Relaxed structures from a DFT study of an N dangling bond (backed by two Si) near the interface of Si3N4 on Si(001)

They can include metastable forms and reference structures, such as a clean host or a free molecule. Learned potentials proposed many of the starting structures, and made any amorphous part.

A periodic cell (H35N144Si326, charge -1), relaxed in HSE06:
505
Lattice="11.5491 11.5491 0 -11.5491 11.5491 0 0.5542 0.4135 28.1478" pbc="T T T"
Si -4.996 8.942 0.027
Si 6.555 8.938 0.022
N -4.678 15.078 0.04
N 6.871 15.079 0.039
N -0.135 5.004 0.116
N -5.004 10.629 0.12
N 6.546 10.626 0.116
N -0.134 16.554 0.113
H 0.094 5.979 0.26
H 0.094 17.529 0.259
N -7.504 15.49 0.473
N 4.046 15.49 0.469
N -7.397 11.768 0.574
N 4.154 11.764 0.57
Si -1.843 12.002 0.804
Si 9.706 11.999 0.799
Si -1.625 4.548 0.982
Si -1.838 8.474 0.965
Si -1.624 16.097 0.98
Si -1.835 20.02 0.96
Si 2.491 3.459 1.147
Si 2.491 15.009 1.145
Si -9.004 11.517 1.237
Si 2.547 11.516 1.235
Si -5.903 15.349 1.217
Si 5.646 15.349 1.216
Si 2.822 7.72 1.351
Si -5.909 11.407 1.41
Si 5.642 11.404 1.406
Si 2.821 19.269 1.353
Si -6.334 7.831 1.557
Si 5.216 7.83 1.554
Si -1.586 2.362 2.219
Si -1.586 13.913 2.221
Si 2.13 5.656 2.353
Si -1.775 6.388 2.373
Si 2.129 17.205 2.353
Si -1.775 17.936 2.372
Si -5.659 5.805 2.514
Si -1.918 10.204 2.488
Si 9.633 10.201 2.484
Si -5.658 17.354 2.513
Si -9.383 9.638 2.587
Si 2.167 9.638 2.585
Si -5.558 13.461 2.577
Si 5.991 13.459 2.574
Si -9.279 13.352 2.708
Si 2.271 13.352 2.705
Si -5.831 9.677 2.934
Si 5.719 9.676 2.932
Si 0.186 6.053 3.704
Si -3.516 13.707 3.728
Si 8.033 13.706 3.727
Si 0.185 17.602 3.704
Si 0.202 2.147 3.789
Si -3.67 6.05 3.776
Si 0.101 9.882 3.772
Si 0.203 13.696 3.789
Si -3.669 17.599 3.775
Si 0.1 21.431 3.772
Si 3.972 5.769 3.891
Si 3.971 17.318 3.891
Si -3.724 9.849 3.959
Si 7.827 9.848 3.957
Si -7.401 13.476 4.06
Si 4.148 13.476 4.059
Si -7.705 9.735 4.227
Si 3.845 9.735 4.225
Si -3.62 4.076 5.12
Si 0.182 4.107 5.114
Si 0.17 7.925 5.145
Si -3.62 15.626 5.121
Si 0.182 15.656 5.114
Si 0.168 19.473 5.145
Si 0.165 0.224 5.197
Si -3.694 7.886 5.246
Si 7.855 7.885 5.245
Si -3.655 11.818 5.233
Si 0.166 11.773 5.197
Si 7.894 11.817 5.231
Si 3.954 7.699 5.319
Si -7.5 15.474 5.306
Si 4.049 15.473 5.305
Si 3.952 19.247 5.32
Si -7.542 11.671 5.501
Si 4.008 11.67 5.5
Si -1.721 4.056 6.52
Si -1.721 15.605 6.521
Si 2.064 4.032 6.566
Si -5.618 7.838 6.603
Si 2.026 7.848 6.614
Si 5.932 7.838 6.603
Si -1.738 7.858 6.557
Si -1.738 11.728 6.605
Si 9.81 11.727 6.605
Si -5.528 15.58 6.565
Si 2.064 15.58 6.566
Si 6.021 15.579 6.564
Si -1.738 19.407 6.557
Si 2.024 19.396 6.615
Si -5.535 11.735 6.692
Si 6.014 11.733 6.691
Si -9.535 11.753 6.692
Si 2.014 11.752 6.692
Si -1.737 2.149 7.922
Si -1.735 5.948 7.94
Si -1.737 13.698 7.923
Si -1.737 17.496 7.941
Si 2.04 2.155 7.991
Si -5.58 5.931 7.962
Si 2.058 5.934 7.962
Si 5.969 5.931 7.965
Si -9.481 9.768 7.978
Si -5.576 9.755 7.979
Si -1.741 9.767 7.956
Si 2.071 9.768 7.979
Si 5.974 9.754 7.981
Si 9.807 9.767 7.957
Si -5.572 13.697 7.986
Si 2.04 13.703 7.991
Si 5.978 13.695 7.985
Si 2.055 17.482 7.963
Si -3.661 5.948 9.315
Si 0.165 5.935 9.339
Si 4.011 5.959 9.291
Si -3.663 9.74 9.344
Si 7.886 9.738 9.347
Si -7.53 9.775 9.309
Si 4.021 9.773 9.312
Si -7.54 13.707 9.301
Si -3.64 13.702 9.323
Si 4.009 13.703 9.3
Si 7.909 13.698 9.322
Si -3.661 17.498 9.319
Si 0.163 17.482 9.341
Si 4.01 17.507 9.288
Si 0.138 2.151 9.353
Si 0.17 9.745 9.356
Si 0.138 13.699 9.354
Si 0.169 21.294 9.356
Si -7.532 11.735 10.598
Si -3.657 11.734 10.607
Si 0.171 11.724 10.632
Si 4.019 11.733 10.601
Si 7.891 11.732 10.61
Si 11.716 11.725 10.631
Si -3.668 4.067 10.718
Si 0.172 4.064 10.743
Si 4.002 4.074 10.688
Si -3.676 7.819 10.743
Si 4.018 7.847 10.708
Si 7.871 7.819 10.749
Si -3.669 15.617 10.723
Si 0.165 15.61 10.746
Si 3.999 15.621 10.683
Si 4.016 19.396 10.701
Si 0.182 7.818 10.752
Si 0.176 19.367 10.751
Si -5.599 11.775 11.925
Si 5.951 11.767 11.931
Si -1.749 11.673 11.968
Si 2.108 11.749 11.964
Si 9.8 11.67 11.972
Si -9.444 11.756 11.96
Si 5.915 15.634 12.045
Si -1.747 4.078 12.087
Si 2.114 4.085 12.103
Si -5.63 7.83 12.102
Si -1.751 7.786 12.11
Si 2.122 7.83 12.129
Si 5.92 7.829 12.112
Si -5.633 15.641 12.053
Si -1.751 15.625 12.098
Si 2.111 15.628 12.097
Si -1.752 19.335 12.115
Si 2.119 19.38 12.123
Si -5.57 9.871 13.278
Si 2.084 9.853 13.342
Si 5.98 9.869 13.293
Si -1.739 13.609 13.268
Si 9.816 13.615 13.261
Si -5.665 13.678 13.318
Si 5.886 13.676 13.315
Si 2.073 21.406 13.331
Si 2.151 2.106 13.355
Si -1.75 9.761 13.357
Si 9.787 9.759 13.365
Si 2.15 13.651 13.354
Si -1.742 5.92 13.593
Si 2.149 5.934 13.614
Si 5.886 5.916 13.577
Si -1.753 17.471 13.604
Si 2.139 17.479 13.601
Si 5.884 17.462 13.562
Si -3.691 13.575 14.53
Si 7.866 13.582 14.518
Si 0.184 2.028 14.594
Si -7.502 10.021 14.569
Si 4.052 9.996 14.594
Si 0.183 13.571 14.594
Si -3.684 9.743 14.679
Si 7.861 9.725 14.7
Si 0.161 9.776 14.715
Si 0.158 21.327 14.714
Si -7.521 13.749 14.797
Si 4.028 13.734 14.792
Si -3.732 5.849 14.919
Si -3.735 17.415 14.944
Si 0.215 5.929 14.989
Si 0.214 17.475 14.987
Si 4.031 5.941 15.134
Si 4.025 17.471 15.111
Si -3.699 11.726 15.923
Si 7.858 11.735 15.904
Si -7.432 8.219 15.969
Si 4.163 8.219 16.026
Si 0.101 11.724 16.02
Si 11.647 11.728 16.016
Si 0.178 3.793 16.1
Si -3.772 7.87 16.146
Si -7.533 11.829 16.122
Si 4.023 11.821 16.129
Si -3.685 15.294 16.078
Si 0.174 15.338 16.096
Si 7.873 15.294 16.076
Si 7.74 7.875 16.198
Si 0.289 19.53 16.248
Si 0.296 7.981 16.25
Si -7.546 15.365 16.581
Si 4 15.353 16.568
H -1.934 9.809 17.117
H 9.635 9.803 17.116
Si -1.744 3.154 17.283
Si -1.802 8.32 17.303
Si -1.858 12.231 17.276
Si 9.689 12.231 17.272
Si -1.75 14.702 17.279
Si -1.81 19.859 17.299
Si 2.367 8.661 17.412
Si -5.52 11.701 17.388
Si 6.051 11.72 17.376
Si -9.553 11.79 17.394
Si 2 11.778 17.401
Si 2.355 20.231 17.391
Si -5.643 8.526 17.456
Si 5.906 8.511 17.612
Si -5.377 14.759 17.648
Si 6.177 14.775 17.643
Si 1.821 3.314 17.736
Si 1.816 14.853 17.731
N -5.464 10.127 18.164
N 6.149 10.18 18.159
N -9.429 10.249 18.25
N 2.112 10.242 18.258
N 6.291 13.122 18.447
N 1.635 1.642 18.472
N -5.276 13.093 18.456
N 1.634 13.188 18.474
N 2.775 18.985 18.542
N 2.743 7.406 18.55
N -5.898 7.376 18.733
H -5.173 6.668 18.799
N -1.734 3.996 18.871
N 1.348 4.518 18.946
H 0.012 7.199 18.915
N 5.662 7.529 18.914
H -4.728 10.091 18.877
H 6.865 10.155 18.89
N -1.733 15.538 18.867
N -4.886 15.852 18.935
N 6.658 15.893 18.942
N 1.345 16.069 18.939
H 0.044 18.744 18.881
N 4.032 5.131 19.431
Si 4.247 6.893 19.416
N -0.407 9.886 19.431
Si 9.948 11.144 19.383
Si -1.606 11.15 19.39
N 4.024 16.649 19.433
Si 4.178 18.382 19.406
N -0.398 21.432 19.422
Si 1.35 7.328 19.54
Si 1.362 18.887 19.532
Si -1.711 8.712 19.613
Si -1.711 20.257 19.607
Si -3.313 4.07 19.667
Si -3.319 15.62 19.662
Si -0.204 4.245 19.76
Si 1.256 10.141 19.789
Si -0.212 15.789 19.754
Si 1.258 21.7 19.782
Si 0.794 1.366 20.037
Si 0.795 12.911 20.041
N -2.78 10.074 20.118
N 8.78 10.073 20.116
N -0.865 12.416 20.209
N 10.687 12.41 20.206
Si 6.422 13.248 20.207
Si -5.128 13.264 20.213
Si -6.161 15.891 20.171
Si 5.379 15.853 20.185
Si 2.499 4.923 20.252
Si 2.476 16.445 20.259
H -1.485 13.195 20.395
H 10.068 13.188 20.396
N 1.645 20.283 20.544
N 1.63 8.727 20.559
N -3.706 14.169 20.611
N 7.829 14.179 20.61
N 0.504 2.916 20.654
N -6.426 14.287 20.707
N 5.111 14.259 20.699
N 0.517 14.469 20.654
N 1.714 6.324 20.825
N -9.94 11.537 20.797
N 1.603 11.533 20.802
N 1.75 17.884 20.811
H 6.196 8.732 20.917
H -7.543 10.242 20.885
H 3.983 10.162 20.909
N -2.24 7.764 20.989
H -5.405 8.69 21.035
N -2.22 19.315 20.99
N -3.151 5.052 21.084
N -3.138 16.595 21.076
N 4.128 7.156 21.221
N 4.16 18.719 21.181
N -0.602 5.054 21.272
N -0.587 16.609 21.264
Si 2.56 7.698 21.537
N -5.554 12.134 21.503
N 6.002 12.122 21.498
Si 2.583 19.271 21.525
H -5.019 5.786 21.602
Si -3.183 9.224 21.594
Si 8.366 9.217 21.586
H -5.074 17.42 21.551
Si -1.945 6.15 21.684
N -4.91 9.246 21.728
N 6.641 9.234 21.694
N -5.747 16.672 21.662
N 5.787 16.653 21.661
Si -1.947 17.698 21.674
N 3.096 4.379 21.809
N 3.097 15.927 21.808
N -7.547 10.408 21.891
N 4.002 10.403 21.898
Si -0.298 3.478 22.039
Si -0.292 15.033 22.037
Si -3.237 15.142 21.983
Si 8.313 15.139 21.988
Si -6.656 13.366 22.15
Si 4.29 5.702 22.206
Si -8.884 11.485 22.222
Si 2.663 11.475 22.223
Si 4.894 13.342 22.15
Si 4.289 17.25 22.204
Si -5.835 10.596 22.285
Si 5.719 10.572 22.27
N -1.762 2.763 22.374
N -8.37 13.134 22.356
N 3.18 13.126 22.357
N -1.755 14.321 22.375
H 0.052 8.72 22.465
H 0.054 20.277 22.461
Si 2.509 3.117 22.824
H -0.527 11.575 22.809
H 11.023 11.574 22.806
Si 2.513 14.656 22.827
N -0.242 7.954 23.057
N 2.397 8.082 23.121
N -0.231 19.508 23.054
N 2.418 19.629 23.112
N 0.826 3.046 23.214
N -2.574 9.545 23.229
N 8.975 9.538 23.226
N 0.831 14.597 23.213
N -2.27 6.421 23.417
N -2.262 17.968 23.412
N -3.539 15.356 23.699
N 8.008 15.356 23.7
Si -1.733 8.086 23.825
N -9.452 10.848 23.797
N 2.094 10.849 23.801
N -0.659 11.533 23.817
N 10.891 11.528 23.814
N -6.107 13.583 23.818
N 5.445 13.571 23.814
Si -1.727 19.631 23.817
N 4.221 5.936 23.92
Si 1.104 7.429 23.949
N -3.32 12.497 23.869
N 8.229 12.49 23.865
Si -2.431 13.965 23.896
Si 9.115 13.958 23.898
N 4.225 17.49 23.913
Si 1.116 18.978 23.937
N -5.486 10.827 24.001
N 6.069 10.809 23.989
N 1.363 5.79 24.119
N 1.373 17.339 24.105
H 4.423 7.93 24.233
Si -2.319 11.082 24.182
Si 9.231 11.073 24.177
H 4.43 19.481 24.244
Si 2.662 9.257 24.306
Si 2.668 20.809 24.304
N 3.076 3.52 24.376
Si -4.958 12.435 24.445
Si 6.593 12.418 24.438
N 3.088 15.069 24.371
Si -3.153 5.322 24.475
H 0.612 16.824 24.536
Si -3.153 16.872 24.47
H 0.606 5.273 24.552
Si 2.835 5.195 24.749
N -7.249 8.834 24.69
N 4.293 8.826 24.693
Si 2.839 16.742 24.746
Si 0.449 2.749 24.837
Si 0.8 11.546 24.771
Si 0.448 14.299 24.836
Si 0.801 23.094 24.769
N -4.505 6.286 24.893
N -4.505 17.833 24.894
Si 5.492 5.63 25.018
Si 5.495 17.182 25.017
N -1.26 2.521 25.063
N -1.258 14.072 25.064
Si -7.086 14.337 25.067
Si 4.471 14.332 25.065
N 1.4 8.448 25.329
Si -5.987 9.775 25.281
Si 5.56 9.766 25.273
N 1.409 19.995 25.32
N 1.296 1.486 25.536
N 1.299 13.038 25.535
N -1.448 19.948 25.545
N -1.454 8.403 25.55
N -6.317 15.679 25.794
N 5.235 15.68 25.788
N 0.403 4.079 25.913
N -2.745 10.834 25.857
N 8.808 10.828 25.853
N 0.406 15.634 25.907
N -2.429 4.886 26.011
N -2.429 16.437 26.009
N 0.335 10.726 26.146
N 0.342 22.269 26.142
Si -1.239 3.721 26.249
N 6.578 12.544 26.183
N -4.972 12.553 26.19
Si -1.236 15.276 26.247
Si 0.112 20.594 26.249
N -4.566 8.833 26.283
N 6.985 8.829 26.281
Si 0.107 9.051 26.255
Si 8.822 9.217 26.348
N -7.622 13.269 26.314
N 3.931 13.268 26.313
Si -4.779 7.066 26.443
Si 6.771 7.062 26.443
Si -2.731 9.223 26.353
N 2.818 5.327 26.494
N -6.788 10.571 26.527
N 4.761 10.567 26.52
N 2.821 16.877 26.489
N 5.196 6.507 26.57
N 5.195 18.058 26.566
Si -9.238 13.26 26.941
Si 2.314 13.261 26.939
H -7.513 10.033 26.979
H 4.034 10.03 26.968
Si -3.551 11.931 27.034
Si 8 11.925 27.029
Si -6.508 12.175 27.001
Si 5.043 12.169 26.997
Si 4.444 5.053 27.072
Si 4.446 16.601 27.069
Si 1.426 4.563 27.167
Si 1.427 16.114 27.164
H -1.307 3.242 27.632
H -1.296 14.794 27.629
Si -2.961 5.082 27.678
N -3.76 6.58 27.694
Si -2.962 16.63 27.676
N -3.759 18.127 27.696
Si 0.443 11.081 27.824
Si 0.445 22.625 27.82
N 2.072 3.173 27.945
N -2.523 12.865 27.912
N 9.026 12.861 27.907
N 2.074 14.725 27.941
N 0.043 9.261 28.022
N -9.517 11.881 28
N 2.033 11.883 27.998
N 0.047 20.803 28.017
H -3.165 7.313 28.068
H 2.993 8.317 28.071
N -2.713 8.996 28.062
N 8.84 8.993 28.058
H -3.787 14.525 28.132
H 7.762 14.525 28.13
H -3.162 18.859 28.067
H 2.994 19.866 28.072
